Relaxed structures from a DFT study of ZrCl4 adsorbed on bare rutile SnO2(110)

They can include metastable forms and reference structures, such as a clean host or a free molecule. Learned potentials proposed many of the starting structures, and made any amorphous part.

A slab (Cl4O96Sn48Zr), relaxed in r2SCAN+rVV10 with the first 72 atoms held:
149
Lattice="11.7086 0 0 4.0184 10.9974 0 0 0 34" pbc="T T F"
O 7.163 0.916 5
O 9.784 2.749 5
O 12.405 4.582 5
O 3.318 6.415 5
O 5.939 8.248 5
O 8.56 10.081 5
Sn 5.852 0 6.164
Sn 8.473 1.833 6.164
Sn 11.095 3.666 6.164
Sn 13.716 5.498 6.164
Sn 4.628 7.331 6.164
Sn 7.25 9.164 6.164
O 9.682 0.104 6.285
O 4.644 1.728 6.286
O 12.303 1.937 6.285
O 7.265 3.561 6.286
O 3.216 3.77 6.285
O 9.886 5.394 6.286
O 5.837 5.603 6.285
O 12.507 7.226 6.286
O 8.458 7.436 6.285
O 3.42 9.059 6.286
O 11.079 9.269 6.285
O 6.041 10.892 6.286
Sn 11.706 0 6.57
Sn 2.619 1.833 6.57
Sn 5.24 3.666 6.57
Sn 7.861 5.498 6.57
Sn 10.482 7.331 6.57
Sn 13.104 9.164 6.57
O 7.163 0.916 7.616
O 9.784 2.749 7.616
O 12.405 4.582 7.616
O 3.318 6.415 7.616
O 5.939 8.248 7.616
O 8.56 10.08 7.616
O 11.706 0 8.556
O 2.619 1.833 8.556
O 5.24 3.666 8.556
O 7.861 5.499 8.556
O 10.482 7.332 8.556
O 13.103 9.165 8.556
Sn 7.163 0.916 9.634
Sn 9.784 2.749 9.634
Sn 12.405 4.582 9.634
Sn 3.317 6.415 9.634
Sn 5.939 8.248 9.634
Sn 8.56 10.081 9.634
O 9.226 0.756 9.745
O 5.099 1.077 9.744
O 11.848 2.589 9.745
O 7.72 2.91 9.744
O 2.76 4.421 9.745
O 10.341 4.743 9.744
O 5.381 6.254 9.745
O 12.962 6.576 9.744
O 8.002 8.087 9.745
O 3.875 8.409 9.744
O 10.623 9.92 9.745
O 6.496 10.242 9.744
Sn 1.308 0.916 9.898
Sn 3.929 2.749 9.898
Sn 6.551 4.582 9.898
Sn 9.172 6.415 9.898
Sn 11.793 8.248 9.898
Sn 14.414 10.081 9.898
O 11.706 0 11.166
O 2.619 1.833 11.166
O 5.24 3.666 11.166
O 7.861 5.498 11.166
O 10.482 7.331 11.166
O 13.104 9.164 11.166
O 7.154 0.929 11.747
O 9.753 2.746 11.726
O 12.415 4.582 11.718
O 3.321 6.409 11.728
O 5.935 8.238 11.718
O 8.573 10.109 11.726
Sn 11.089 3.664 12.965
Sn 13.715 5.504 13.003
Sn 4.623 7.334 13.003
Sn 7.253 9.169 12.965
Sn 5.867 0.012 13.051
Sn 8.457 1.822 13.051
O 12.257 1.991 13.111
O 9.93 5.343 13.127
O 12.545 7.171 13.142
O 8.423 7.498 13.111
O 3.459 9.005 13.143
O 6.073 10.834 13.127
O 9.643 0.156 13.15
O 4.675 1.684 13.175
Sn 2.604 1.828 13.216
O 7.295 3.516 13.176
Sn 5.237 3.67 13.223
O 3.177 3.827 13.15
Sn 7.87 5.51 13.216
O 5.797 5.659 13.151
O 11.044 9.323 13.15
Sn 11.701 0.001 13.255
Sn 10.483 7.336 13.255
Sn 13.103 9.165 13.259
O 9.815 2.755 14.321
O 12.401 4.577 14.331
O 5.944 8.25 14.33
O 8.544 10.053 14.321
O 7.168 0.907 14.424
O 3.313 6.422 14.356
O 2.538 1.833 15.221
O 7.888 5.575 15.221
O 5.208 3.711 15.261
O 10.483 7.327 15.277
O 13.12 9.14 15.278
O 4.02 10.995 15.277
Sn 9.792 2.755 16.301
Sn 12.406 4.585 16.316
Sn 5.935 8.248 16.316
Sn 8.551 10.075 16.302
O 5.07 1.035 16.422
O 7.769 2.922 16.422
Sn 3.312 6.423 16.357
Sn 7.144 0.943 16.515
Sn 3.877 2.708 16.538
Sn 6.606 4.617 16.537
O 9.21 0.842 16.587
O 11.819 2.654 16.622
O 2.745 4.463 16.568
O 10.378 4.694 16.598
O 5.347 6.283 16.566
O 13 6.508 16.637
O 7.95 8.136 16.622
O 3.925 8.35 16.637
O 10.548 9.965 16.587
O 6.529 10.19 16.597
Sn 1.294 0.91 16.741
Sn 9.182 6.426 16.741
Sn 11.78 8.264 16.727
Sn 14.403 10.098 16.727
O 2.657 1.863 17.841
O 5.314 3.56 17.803
O 7.819 5.472 17.841
O 10.489 7.327 17.904
O 13.089 9.184 17.885
O 4.018 10.989 17.904
Cl 6.952 1.22 18.974
Zr 5.382 3.475 19.802
Cl 4.005 5.45 19.796
Cl 4.088 1.968 21.006
Cl 7.246 4.166 21.005

A slab (Cl4O96Sn48Zr), relaxed in r2SCAN+rVV10 with the first 72 atoms held:
149
Lattice="11.7086 0 0 4.0184 10.9974 0 0 0 34" pbc="T T F"
O 7.163 0.916 5
O 9.784 2.749 5
O 12.405 4.582 5
O 3.318 6.415 5
O 5.939 8.248 5
O 8.56 10.081 5
Sn 5.852 0 6.164
Sn 8.473 1.833 6.164
Sn 11.095 3.666 6.164
Sn 13.716 5.498 6.164
Sn 4.628 7.331 6.164
Sn 7.25 9.164 6.164
O 9.682 0.104 6.285
O 4.644 1.728 6.286
O 12.303 1.937 6.285
O 7.265 3.561 6.286
O 3.216 3.77 6.285
O 9.886 5.394 6.286
O 5.837 5.603 6.285
O 12.507 7.226 6.286
O 8.458 7.436 6.285
O 3.42 9.059 6.286
O 11.079 9.269 6.285
O 6.041 10.892 6.286
Sn 11.706 0 6.57
Sn 2.619 1.833 6.57
Sn 5.24 3.666 6.57
Sn 7.861 5.498 6.57
Sn 10.482 7.331 6.57
Sn 13.104 9.164 6.57
O 7.163 0.916 7.616
O 9.784 2.749 7.616
O 12.405 4.582 7.616
O 3.318 6.415 7.616
O 5.939 8.248 7.616
O 8.56 10.08 7.616
O 11.706 0 8.556
O 2.619 1.833 8.556
O 5.24 3.666 8.556
O 7.861 5.499 8.556
O 10.482 7.332 8.556
O 13.103 9.165 8.556
Sn 7.163 0.916 9.634
Sn 9.784 2.749 9.634
Sn 12.405 4.582 9.634
Sn 3.317 6.415 9.634
Sn 5.939 8.248 9.634
Sn 8.56 10.081 9.634
O 9.226 0.756 9.745
O 5.099 1.077 9.744
O 11.848 2.589 9.745
O 7.72 2.91 9.744
O 2.76 4.421 9.745
O 10.341 4.743 9.744
O 5.381 6.254 9.745
O 12.962 6.576 9.744
O 8.002 8.087 9.745
O 3.875 8.409 9.744
O 10.623 9.92 9.745
O 6.496 10.242 9.744
Sn 1.308 0.916 9.898
Sn 3.929 2.749 9.898
Sn 6.551 4.582 9.898
Sn 9.172 6.415 9.898
Sn 11.793 8.248 9.898
Sn 14.414 10.081 9.898
O 11.706 0 11.166
O 2.619 1.833 11.166
O 5.24 3.666 11.166
O 7.861 5.498 11.166
O 10.482 7.331 11.166
O 13.104 9.164 11.166
O 7.129 0.927 11.742
O 9.791 2.759 11.726
O 12.424 4.568 11.748
O 3.299 6.375 11.723
O 5.954 8.264 11.713
O 8.56 10.116 11.749
Sn 4.623 7.335 12.94
Sn 8.466 1.83 12.995
Sn 11.105 3.68 13.039
Sn 7.261 9.175 13.02
Sn 5.855 0 13.073
O 9.635 0.157 13.126
O 12.262 1.984 13.133
O 7.307 3.518 13.133
O 9.919 5.346 13.142
Sn 13.693 5.488 13.066
O 5.802 5.663 13.106
O 12.544 7.175 13.145
O 8.421 7.5 13.13
O 3.457 9.005 13.114
O 11.042 9.325 13.146
O 6.068 10.834 13.138
O 4.67 1.693 13.227
Sn 2.597 1.818 13.194
Sn 5.262 3.683 13.19
O 3.189 3.809 13.226
Sn 7.866 5.513 13.243
Sn 15.708 10.993 13.243
Sn 10.484 7.334 13.256
Sn 13.102 9.165 13.251
O 9.783 2.734 14.309
O 3.353 6.437 14.307
O 5.924 8.219 14.312
O 7.165 0.94 14.391
O 12.398 4.578 14.433
O 8.541 10.089 14.4
O 2.538 1.779 15.227
O 5.325 3.741 15.226
O 7.827 5.543 15.261
O 10.463 7.338 15.264
O 13.127 9.176 15.262
O 15.708 10.97 15.259
Sn 9.807 2.744 16.285
Sn 3.882 2.827 16.269
Sn 3.302 6.458 16.283
Sn 5.933 8.222 16.293
Sn 7.195 0.912 16.432
O 2.785 4.494 16.427
Sn 8.553 10.045 16.439
O 11.836 2.589 16.512
O 7.763 2.895 16.489
O 10.322 4.668 16.511
O 13.027 6.577 16.49
O 10.582 9.98 16.495
O 6.491 10.19 16.486
O 9.235 0.833 16.574
O 5.09 1.092 16.594
Sn 12.387 4.609 16.551
O 7.92 8.098 16.58
O 3.935 8.361 16.613
Sn 1.275 0.876 16.677
Sn 6.598 4.587 16.689
O 5.316 6.258 16.651
Sn 9.171 6.403 16.715
Sn 11.789 8.262 16.695
Sn 14.411 10.088 16.724
O 2.859 1.829 17.833
O 5.16 3.442 17.849
O 7.842 5.481 17.904
O 10.47 7.347 17.86
O 13.083 9.198 17.874
O 4.052 10.98 17.903
Zr 4.597 1.783 18.902
Cl 12.544 4.542 18.901
Cl 7.085 1.144 18.977
Cl 8.364 10.223 18.978
Cl 4.196 2.357 21.118
